Relaxed crystal structures

W5AuBi (I4/mmm), relaxed in r2SCAN:
{"group": "I4/mmm", "cell": {"a": 3.19, "c": 51.135}, "sites": [["W", "4e", 0, 0, 0.1137], ["W", "4e", 0, 0, 0.1733], ["W", "4e", 0, 0, 0.2347], ["W", "4e", 0, 0, 0.2964], ["W", "4e", 0, 0, 0.3581], ["Au", "4e", 0, 0, 0.4214], ["Bi", "4e", 0, 0, 0.0363]]}

W5AuBi (P4mm), relaxed in r2SCAN:
{"group": "P4mm", "cell": {"a": 3.178, "c": 141.799}, "sites": [["W", "1a", 0, 0, 0.0004], ["W", "1b", 0.5, 0.5, 0.0108], ["W", "1a", 0, 0, 0.0221], ["W", "1b", 0.5, 0.5, 0.0331], ["W", "1a", 0, 0, 0.0443], ["W", "1b", 0.5, 0.5, 0.0554], ["W", "1a", 0, 0, 0.0666], ["W", "1b", 0.5, 0.5, 0.0777], ["W", "1a", 0, 0, 0.0889], ["W", "1b", 0.5, 0.5, 0.1], ["W", "1a", 0, 0, 0.1112], ["W", "1b", 0.5, 0.5, 0.1223], ["W", "1a", 0, 0, 0.1335], ["W", "1b", 0.5, 0.5, 0.1446], ["W", "1a", 0, 0, 0.1558], ["W", "1b", 0.5, 0.5, 0.1669], ["W", "1a", 0, 0, 0.1781], ["W", "1b", 0.5, 0.5, 0.1892], ["W", "1a", 0, 0, 0.2004], ["W", "1b", 0.5, 0.5, 0.2115], ["W", "1a", 0, 0, 0.2227], ["W", "1b", 0.5, 0.5, 0.2338], ["W", "1a", 0, 0, 0.245], ["W", "1b", 0.5, 0.5, 0.2561], ["W", "1a", 0, 0, 0.2673], ["W", "1b", 0.5, 0.5, 0.2784], ["W", "1a", 0, 0, 0.2896], ["W", "1b", 0.5, 0.5, 0.3007], ["W", "1a", 0, 0, 0.3119], ["W", "1b", 0.5, 0.5, 0.323], ["W", "1a", 0, 0, 0.3342], ["W", "1b", 0.5, 0.5, 0.3453], ["W", "1a", 0, 0, 0.3565], ["W", "1b", 0.5, 0.5, 0.3676], ["W", "1a", 0, 0, 0.3788], ["W", "1b", 0.5, 0.5, 0.3899], ["W", "1a", 0, 0, 0.4011], ["W", "1b", 0.5, 0.5, 0.4122], ["W", "1a", 0, 0, 0.4234], ["W", "1b", 0.5, 0.5, 0.4345], ["W", "1a", 0, 0, 0.4457], ["W", "1b", 0.5, 0.5, 0.4568], ["W", "1a", 0, 0, 0.468], ["W", "1b", 0.5, 0.5, 0.4791], ["W", "1a", 0, 0, 0.4903], ["W", "1b", 0.5, 0.5, 0.5014], ["W", "1a", 0, 0, 0.5126], ["W", "1b", 0.5, 0.5, 0.5237], ["W", "1a", 0, 0, 0.5349], ["W", "1b", 0.5, 0.5, 0.546], ["W", "1a", 0, 0, 0.5572], ["W", "1b", 0.5, 0.5, 0.5684], ["W", "1a", 0, 0, 0.5794], ["W", "1b", 0.5, 0.5, 0.5906], ["W", "1a", 0, 0, 0.6011], ["Au", "1b", 0.5, 0.5, 0.6132], ["Au", "1a", 0, 0, 0.6255], ["Au", "1b", 0.5, 0.5, 0.638], ["Au", "1a", 0, 0, 0.6502], ["Au", "1b", 0.5, 0.5, 0.6625], ["Au", "1a", 0, 0, 0.675], ["Bi", "1b", 0.5, 0.5, 0.6911], ["Bi", "1b", 0.5, 0.5, 0.7148], ["Bi", "1b", 0.5, 0.5, 0.7376], ["Bi", "1b", 0.5, 0.5, 0.7606], ["Bi", "1b", 0.5, 0.5, 0.7842], ["Bi", "1b", 0.5, 0.5, 0.8064], ["Bi", "1a", 0, 0, 0.8303], ["Bi", "1a", 0, 0, 0.8525], ["Bi", "1a", 0, 0, 0.8764], ["Bi", "1a", 0, 0, 0.8989], ["Bi", "1a", 0, 0, 0.923], ["Au", "1b", 0.5, 0.5, 0.9388], ["Au", "1a", 0, 0, 0.9512], ["Au", "1b", 0.5, 0.5, 0.9635], ["Au", "1a", 0, 0, 0.976], ["Au", "1b", 0.5, 0.5, 0.9883]]}

W5AuBi (P3m1), relaxed in r2SCAN:
{"group": "P3m1", "cell": {"a": 4.495, "c": 81.926}, "sites": [["W", "1a", 0, 0, 0], ["W", "1b", "1/3", "2/3", 0.0088], ["W", "1c", "2/3", "1/3", 0.0199], ["W", "1a", 0, 0, 0.031], ["W", "1b", "1/3", "2/3", 0.0419], ["W", "1c", "2/3", "1/3", 0.0533], ["W", "1a", 0, 0, 0.0644], ["W", "1b", "1/3", "2/3", 0.0757], ["W", "1c", "2/3", "1/3", 0.0867], ["W", "1a", 0, 0, 0.0979], ["W", "1b", "1/3", "2/3", 0.109], ["W", "1c", "2/3", "1/3", 0.1201], ["W", "1a", 0, 0, 0.1313], ["W", "1b", "1/3", "2/3", 0.1424], ["W", "1c", "2/3", "1/3", 0.1536], ["W", "1a", 0, 0, 0.1647], ["W", "1b", "1/3", "2/3", 0.1758], ["W", "1c", "2/3", "1/3", 0.187], ["W", "1a", 0, 0, 0.1981], ["W", "1b", "1/3", "2/3", 0.2093], ["W", "1c", "2/3", "1/3", 0.2204], ["W", "1a", 0, 0, 0.2316], ["W", "1b", "1/3", "2/3", 0.2427], ["W", "1c", "2/3", "1/3", 0.2538], ["W", "1a", 0, 0, 0.265], ["W", "1b", "1/3", "2/3", 0.2761], ["W", "1c", "2/3", "1/3", 0.2873], ["W", "1a", 0, 0, 0.2984], ["W", "1b", "1/3", "2/3", 0.3096], ["W", "1c", "2/3", "1/3", 0.3207], ["W", "1a", 0, 0, 0.3319], ["W", "1b", "1/3", "2/3", 0.343], ["W", "1c", "2/3", "1/3", 0.3541], ["W", "1a", 0, 0, 0.3653], ["W", "1b", "1/3", "2/3", 0.3764], ["W", "1c", "2/3", "1/3", 0.3876], ["W", "1a", 0, 0, 0.3987], ["W", "1b", "1/3", "2/3", 0.4099], ["W", "1c", "2/3", "1/3", 0.421], ["W", "1a", 0, 0, 0.4321], ["W", "1b", "1/3", "2/3", 0.4433], ["W", "1c", "2/3", "1/3", 0.4544], ["W", "1a", 0, 0, 0.4655], ["W", "1b", "1/3", "2/3", 0.4767], ["W", "1c", "2/3", "1/3", 0.4879], ["W", "1a", 0, 0, 0.499], ["W", "1b", "1/3", "2/3", 0.5101], ["W", "1c", "2/3", "1/3", 0.5212], ["W", "1a", 0, 0, 0.5323], ["W", "1b", "1/3", "2/3", 0.5435], ["W", "1c", "2/3", "1/3", 0.5548], ["W", "1a", 0, 0, 0.566], ["W", "1b", "1/3", "2/3", 0.577], ["W", "1c", "2/3", "1/3", 0.5887], ["W", "1a", 0, 0, 0.5967], ["Au", "1b", "1/3", "2/3", 0.6116], ["Bi", "1c", "2/3", "1/3", 0.6276], ["Au", "1b", "1/3", "2/3", 0.6472], ["Bi", "1a", 0, 0, 0.6653], ["Au", "1b", "1/3", "2/3", 0.6821], ["Bi", "1c", "2/3", "1/3", 0.6994], ["Au", "1b", "1/3", "2/3", 0.7171], ["Bi", "1a", 0, 0, 0.7346], ["Au", "1b", "1/3", "2/3", 0.752], ["Bi", "1c", "2/3", "1/3", 0.7695], ["Au", "1b", "1/3", "2/3", 0.787], ["Bi", "1a", 0, 0, 0.8044], ["Au", "1b", "1/3", "2/3", 0.8219], ["Bi", "1c", "2/3", "1/3", 0.8396], ["Au", "1b", "1/3", "2/3", 0.8568], ["Bi", "1a", 0, 0, 0.8742], ["Au", "1b", "1/3", "2/3", 0.8917], ["Bi", "1c", "2/3", "1/3", 0.9103], ["Au", "1b", "1/3", "2/3", 0.9269], ["Bi", "1a", 0, 0, 0.944], ["Au", "1b", "1/3", "2/3", 0.9623], ["Bi", "1c", "2/3", "1/3", 0.982]]}

W5AuBi (Pm), relaxed in r2SCAN:
{"group": "Pm", "cell": {"a": 4.498, "b": 3.183, "c": 91.642, "beta": 90.55}, "sites": [["W", "1a", 0, 0, 0], ["W", "1b", 0.5008, 0.5, -0.0001], ["W", "1a", 0.5097, 0, 0.0239], ["W", "1b", 0.0097, 0.5, 0.0239], ["W", "1a", 0.0158, 0, 0.0483], ["W", "1b", 0.5158, 0.5, 0.0483], ["W", "1a", 0.5204, 0, 0.0726], ["W", "1b", 0.0205, 0.5, 0.0726], ["W", "1a", 0.0252, 0, 0.097], ["W", "1b", 0.5252, 0.5, 0.097], ["W", "1a", 0.53, 0, 0.1214], ["W", "1b", 0.03, 0.5, 0.1214], ["W", "1a", 0.0347, 0, 0.1457], ["W", "1b", 0.5348, 0.5, 0.1457], ["W", "1a", 0.5396, 0, 0.1701], ["W", "1b", 0.0396, 0.5, 0.1701], ["W", "1a", 0.0443, 0, 0.1945], ["W", "1b", 0.5443, 0.5, 0.1945], ["W", "1a", 0.5491, 0, 0.2188], ["W", "1b", 0.0491, 0.5, 0.2188], ["W", "1a", 0.0538, 0, 0.2432], ["W", "1b", 0.5538, 0.5, 0.2432], ["W", "1a", 0.5585, 0, 0.2676], ["W", "1b", 0.0585, 0.5, 0.2676], ["W", "1a", 0.0633, 0, 0.2919], ["W", "1b", 0.5633, 0.5, 0.2919], ["W", "1a", 0.5681, 0, 0.3163], ["W", "1b", 0.0681, 0.5, 0.3163], ["W", "1a", 0.0729, 0, 0.3407], ["W", "1b", 0.5729, 0.5, 0.3407], ["W", "1a", 0.5777, 0, 0.365], ["W", "1b", 0.0777, 0.5, 0.365], ["W", "1a", 0.0825, 0, 0.3894], ["W", "1b", 0.5825, 0.5, 0.3894], ["W", "1a", 0.5873, 0, 0.4137], ["W", "1b", 0.0873, 0.5, 0.4137], ["W", "1a", 0.092, 0, 0.4381], ["W", "1b", 0.592, 0.5, 0.4381], ["W", "1a", 0.5967, 0, 0.4625], ["W", "1b", 0.0967, 0.5, 0.4625], ["W", "1a", 0.1015, 0, 0.4868], ["W", "1b", 0.6014, 0.5, 0.4868], ["W", "1a", 0.6063, 0, 0.5112], ["W", "1b", 0.1062, 0.5, 0.5112], ["W", "1a", 0.1111, 0, 0.5356], ["W", "1b", 0.611, 0.5, 0.5356], ["W", "1a", 0.6144, 0, 0.56], ["W", "1b", 0.1143, 0.5, 0.5599], ["W", "1a", 0.1142, 0, 0.5839], ["W", "1b", 0.614, 0.5, 0.5839], ["Au", "1a", 0.7382, 0, 0.609], ["Au", "1b", 0.238, 0.5, 0.6091], ["Au", "1a", 0.3713, 0, 0.6354], ["Au", "1b", 0.8706, 0.5, 0.6354], ["Au", "1a", 1.0038, 0, 0.6622], ["Au", "1b", 0.509, 0.5, 0.6623], ["Bi", "1a", 0.3413, 0, 0.6902], ["Bi", "1a", 0.8481, 0, 0.7152], ["Bi", "1a", 0.3522, 0, 0.7411], ["Bi", "1a", 0.8569, 0, 0.7667], ["Bi", "1a", 0.3628, 0, 0.7922], ["Bi", "1a", 0.8675, 0, 0.8182], ["Bi", "1a", 0.3736, 0, 0.8436], ["Bi", "1a", 0.8768, 0, 0.8693], ["Bi", "1a", 0.3829, 0, 0.8952], ["Bi", "1a", 0.8883, 0, 0.9202], ["Au", "1a", 0.245, 0, 0.9481], ["Au", "1b", 0.7407, 0.5, 0.9481], ["Au", "1a", 0.6144, 0, 0.9746], ["Au", "1b", 0.1148, 0.5, 0.9749]]}

W5AuBi (P2/m), relaxed in r2SCAN:
{"group": "P2/m", "cell": {"a": 4.476, "b": 3.182, "c": 91.676, "beta": 90.13}, "sites": [["W", "1a", 0, 0, 0], ["W", "1e", 0.5, 0.5, 0], ["W", "2m", 0.5012, 0, 0.0244], ["W", "2n", 0.0012, 0.5, 0.0244], ["W", "2m", 0.0023, 0, 0.0488], ["W", "2n", 0.5023, 0.5, 0.0488], ["W", "2m", 0.5034, 0, 0.0732], ["W", "2n", 0.0034, 0.5, 0.0732], ["W", "2m", 0.0045, 0, 0.0976], ["W", "2n", 0.5045, 0.5, 0.0976], ["W", "2m", 0.5056, 0, 0.122], ["W", "2n", 0.0056, 0.5, 0.122], ["W", "2m", 0.0066, 0, 0.1465], ["W", "2n", 0.5066, 0.5, 0.1465], ["W", "2m", 0.5077, 0, 0.1709], ["W", "2n", 0.0077, 0.5, 0.1709], ["W", "2m", 0.0089, 0, 0.1953], ["W", "2n", 0.5089, 0.5, 0.1953], ["W", "2m", 0.5102, 0, 0.2197], ["W", "2n", 0.0102, 0.5, 0.2197], ["W", "2m", 0.0113, 0, 0.2441], ["W", "2n", 0.5113, 0.5, 0.2441], ["W", "2m", 0.5134, 0, 0.2685], ["W", "2n", 0.0138, 0.5, 0.2685], ["W", "2m", 0.0172, 0, 0.2927], ["W", "2n", 0.5199, 0.5, 0.2923], ["Au", "2m", 0.408, 0, 0.3178], ["Au", "2n", 0.9111, 0.5, 0.3181], ["Bi", "2m", 0.7385, 0, 0.3467], ["Bi", "2m", 0.2389, 0, 0.3709], ["Bi", "2m", 0.7498, 0, 0.3993], ["Au", "2n", 0.2462, 0.5, 0.4142], ["Au", "2n", 0.7462, 0.5, 0.4334], ["Bi", "2m", 0.2465, 0, 0.4464], ["Bi", "2n", 0.7493, 0.5, 0.4767], ["Au", "2m", 0.2496, 0, 0.4903]]}

W5AuBi (P3m1), relaxed in r2SCAN:
{"group": "P3m1", "cell": {"a": 4.488, "c": 83.284}, "sites": [["W", "1a", 0, 0, 0], ["W", "1b", "1/3", "2/3", 0.0092], ["W", "1c", "2/3", "1/3", 0.0205], ["W", "1a", 0, 0, 0.031], ["W", "1b", "1/3", "2/3", 0.0422], ["W", "1c", "2/3", "1/3", 0.0533], ["W", "1a", 0, 0, 0.0642], ["W", "1b", "1/3", "2/3", 0.0753], ["W", "1c", "2/3", "1/3", 0.0861], ["W", "1a", 0, 0, 0.0971], ["W", "1b", "1/3", "2/3", 0.108], ["W", "1c", "2/3", "1/3", 0.119], ["W", "1a", 0, 0, 0.13], ["W", "1b", "1/3", "2/3", 0.141], ["W", "1c", "2/3", "1/3", 0.152], ["W", "1a", 0, 0, 0.1629], ["W", "1b", "1/3", "2/3", 0.1739], ["W", "1c", "2/3", "1/3", 0.1849], ["W", "1a", 0, 0, 0.1958], ["W", "1b", "1/3", "2/3", 0.2068], ["W", "1c", "2/3", "1/3", 0.2178], ["W", "1a", 0, 0, 0.2287], ["W", "1b", "1/3", "2/3", 0.2397], ["W", "1c", "2/3", "1/3", 0.2507], ["W", "1a", 0, 0, 0.2616], ["W", "1b", "1/3", "2/3", 0.2726], ["W", "1c", "2/3", "1/3", 0.2836], ["W", "1a", 0, 0, 0.2945], ["W", "1b", "1/3", "2/3", 0.3055], ["W", "1c", "2/3", "1/3", 0.3165], ["W", "1a", 0, 0, 0.3275], ["W", "1b", "1/3", "2/3", 0.3384], ["W", "1c", "2/3", "1/3", 0.3494], ["W", "1a", 0, 0, 0.3603], ["W", "1b", "1/3", "2/3", 0.3713], ["W", "1c", "2/3", "1/3", 0.3823], ["W", "1a", 0, 0, 0.3933], ["W", "1b", "1/3", "2/3", 0.4042], ["W", "1c", "2/3", "1/3", 0.4152], ["W", "1a", 0, 0, 0.4262], ["W", "1b", "1/3", "2/3", 0.4371], ["W", "1c", "2/3", "1/3", 0.4481], ["W", "1a", 0, 0, 0.459], ["W", "1b", "1/3", "2/3", 0.47], ["W", "1c", "2/3", "1/3", 0.481], ["W", "1a", 0, 0, 0.492], ["W", "1b", "1/3", "2/3", 0.5029], ["W", "1c", "2/3", "1/3", 0.5138], ["W", "1a", 0, 0, 0.5249], ["W", "1b", "1/3", "2/3", 0.5358], ["W", "1c", "2/3", "1/3", 0.5468], ["W", "1a", 0, 0, 0.5581], ["W", "1b", "1/3", "2/3", 0.5685], ["W", "1c", "2/3", "1/3", 0.5799], ["W", "1a", 0, 0, 0.5891], ["Au", "1b", "1/3", "2/3", 0.6021], ["Au", "1c", "2/3", "1/3", 0.6137], ["Au", "1a", 0, 0, 0.627], ["Bi", "1b", "1/3", "2/3", 0.6408], ["Bi", "1c", "2/3", "1/3", 0.6725], ["Bi", "1a", 0, 0, 0.6925], ["Bi", "1b", "1/3", "2/3", 0.7229], ["Bi", "1c", "2/3", "1/3", 0.7429], ["Bi", "1a", 0, 0, 0.7731], ["Au", "1b", "1/3", "2/3", 0.7878], ["Bi", "1c", "2/3", "1/3", 0.805], ["Au", "1b", "1/3", "2/3", 0.8232], ["Bi", "1a", 0, 0, 0.8407], ["Au", "1b", "1/3", "2/3", 0.8577], ["Bi", "1c", "2/3", "1/3", 0.8753], ["Au", "1b", "1/3", "2/3", 0.8924], ["Bi", "1a", 0, 0, 0.91], ["Au", "1b", "1/3", "2/3", 0.9275], ["Bi", "1c", "2/3", "1/3", 0.9446], ["Au", "1a", 0, 0, 0.9638], ["Au", "1b", "1/3", "2/3", 0.9756], ["Au", "1c", "2/3", "1/3", 0.9867]]}

W5AuBi (R3m), relaxed in r2SCAN:
{"group": "R3m", "cell": {"a": 4.588, "c": 20.055}, "sites": [["Bi", "3a", 0, 0, 0], ["W", "3a", 0, 0, 0.1454], ["W", "3a", 0, 0, 0.2693], ["Au", "3a", 0, 0, 0.4443], ["W", "3a", 0, 0, 0.5828], ["W", "3a", 0, 0, 0.7201], ["W", "3a", 0, 0, 0.8519]]}

W26Bi (Im-3m), no spin, relaxed in r2SCAN:
{"group": "Im-3m", "cell": {"a": 9.556}, "sites": [["Bi", "2a", 0, 0, 0], ["W", "16f", 0.1712, 0.1712, 0.1712], ["W", "12e", 0.3354, 0, 0], ["W", "24h", 0, 0.3335, 0.3335]]}

W5AuBi (P-4m2), relaxed in r2SCAN:
{"group": "P-4m2", "cell": {"a": 3.18, "c": 77.46}, "sites": [["W", "2g", 0, 0.5, 0.0102], ["W", "2g", 0, 0.5, 0.051], ["W", "2g", 0, 0.5, 0.0918], ["W", "2g", 0, 0.5, 0.1326], ["W", "2g", 0, 0.5, 0.1734], ["W", "2g", 0, 0.5, 0.2142], ["W", "2g", 0, 0.5, 0.2548], ["W", "2g", 0, 0.5, 0.2944], ["W", "2g", 0, 0.5, 0.7246], ["W", "2g", 0, 0.5, 0.7654], ["W", "2g", 0, 0.5, 0.8062], ["W", "2g", 0, 0.5, 0.8471], ["W", "2g", 0, 0.5, 0.8879], ["W", "2g", 0, 0.5, 0.9286], ["W", "2g", 0, 0.5, 0.9694], ["Au", "2g", 0, 0.5, 0.3391], ["Au", "2g", 0, 0.5, 0.6381], ["Au", "2g", 0, 0.5, 0.6833], ["Bi", "2e", 0, 0, 0.3937], ["Bi", "2e", 0, 0, 0.4371], ["Bi", "2e", 0, 0, 0.4787]]}

W5AuBi (Pmm2), no spin, relaxed in r2SCAN:
{"group": "Pmm2", "cell": {"a": 3.181, "b": 3.176, "c": 142.012}, "sites": [["W", "1a", 0, 0, 0.0007], ["W", "1d", 0.5, 0.5, 0.011], ["W", "1a", 0, 0, 0.0224], ["W", "1d", 0.5, 0.5, 0.0333], ["W", "1a", 0, 0, 0.0445], ["W", "1d", 0.5, 0.5, 0.0556], ["W", "1a", 0, 0, 0.0667], ["W", "1d", 0.5, 0.5, 0.0779], ["W", "1a", 0, 0, 0.089], ["W", "1d", 0.5, 0.5, 0.1001], ["W", "1a", 0, 0, 0.1113], ["W", "1d", 0.5, 0.5, 0.1224], ["W", "1a", 0, 0, 0.1335], ["W", "1d", 0.5, 0.5, 0.1447], ["W", "1a", 0, 0, 0.1558], ["W", "1d", 0.5, 0.5, 0.1669], ["W", "1a", 0, 0, 0.1781], ["W", "1d", 0.5, 0.5, 0.1892], ["W", "1a", 0, 0, 0.2003], ["W", "1d", 0.5, 0.5, 0.2115], ["W", "1a", 0, 0, 0.2226], ["W", "1d", 0.5, 0.5, 0.2337], ["W", "1a", 0, 0, 0.2449], ["W", "1d", 0.5, 0.5, 0.256], ["W", "1a", 0, 0, 0.2671], ["W", "1d", 0.5, 0.5, 0.2783], ["W", "1a", 0, 0, 0.2894], ["W", "1d", 0.5, 0.5, 0.3005], ["W", "1a", 0, 0, 0.3117], ["W", "1d", 0.5, 0.5, 0.3228], ["W", "1a", 0, 0, 0.3339], ["W", "1d", 0.5, 0.5, 0.3451], ["W", "1a", 0, 0, 0.3562], ["W", "1d", 0.5, 0.5, 0.3673], ["W", "1a", 0, 0, 0.3785], ["W", "1d", 0.5, 0.5, 0.3896], ["W", "1a", 0, 0, 0.4007], ["W", "1d", 0.5, 0.5, 0.4119], ["W", "1a", 0, 0, 0.423], ["W", "1d", 0.5, 0.5, 0.4341], ["W", "1a", 0, 0, 0.4453], ["W", "1d", 0.5, 0.5, 0.4564], ["W", "1a", 0, 0, 0.4676], ["W", "1d", 0.5, 0.5, 0.4787], ["W", "1a", 0, 0, 0.4898], ["W", "1d", 0.5, 0.5, 0.5009], ["W", "1a", 0, 0, 0.5121], ["W", "1d", 0.5, 0.5, 0.5232], ["W", "1a", 0, 0, 0.5343], ["W", "1d", 0.5, 0.5, 0.5455], ["W", "1a", 0, 0, 0.5566], ["W", "1d", 0.5, 0.5, 0.5678], ["W", "1a", 0, 0, 0.5788], ["W", "1d", 0.5, 0.5, 0.59], ["W", "1a", 0, 0, 0.6004], ["Au", "1d", 0.5, 0.5, 0.6126], ["Au", "1a", 0, 0, 0.6248], ["Au", "1d", 0.5, 0.5, 0.6373], ["Au", "1a", 0, 0, 0.6495], ["Au", "1d", 0.5, 0.5, 0.6618], ["Au", "1a", 0, 0, 0.6741], ["Au", "1d", 0.5, 0.5, 0.6865], ["Au", "1a", 0, 0, 0.6988], ["Au", "1d", 0.5, 0.5, 0.7111], ["Au", "1a", 0, 0, 0.7233], ["Au", "1d", 0.5, 0.5, 0.7357], ["Bi", "1b", 0, 0.5, 0.753], ["Bi", "1b", 0, 0.5, 0.777], ["Bi", "1b", 0, 0.5, 0.7996], ["Bi", "1b", 0, 0.5, 0.8228], ["Bi", "1b", 0, 0.5, 0.8459], ["Bi", "1b", 0, 0.5, 0.8688], ["Bi", "1b", 0, 0.5, 0.8919], ["Bi", "1b", 0, 0.5, 0.9147], ["Bi", "1b", 0, 0.5, 0.9385], ["Bi", "1b", 0, 0.5, 0.9605], ["Bi", "1d", 0.5, 0.5, 0.9863]]}
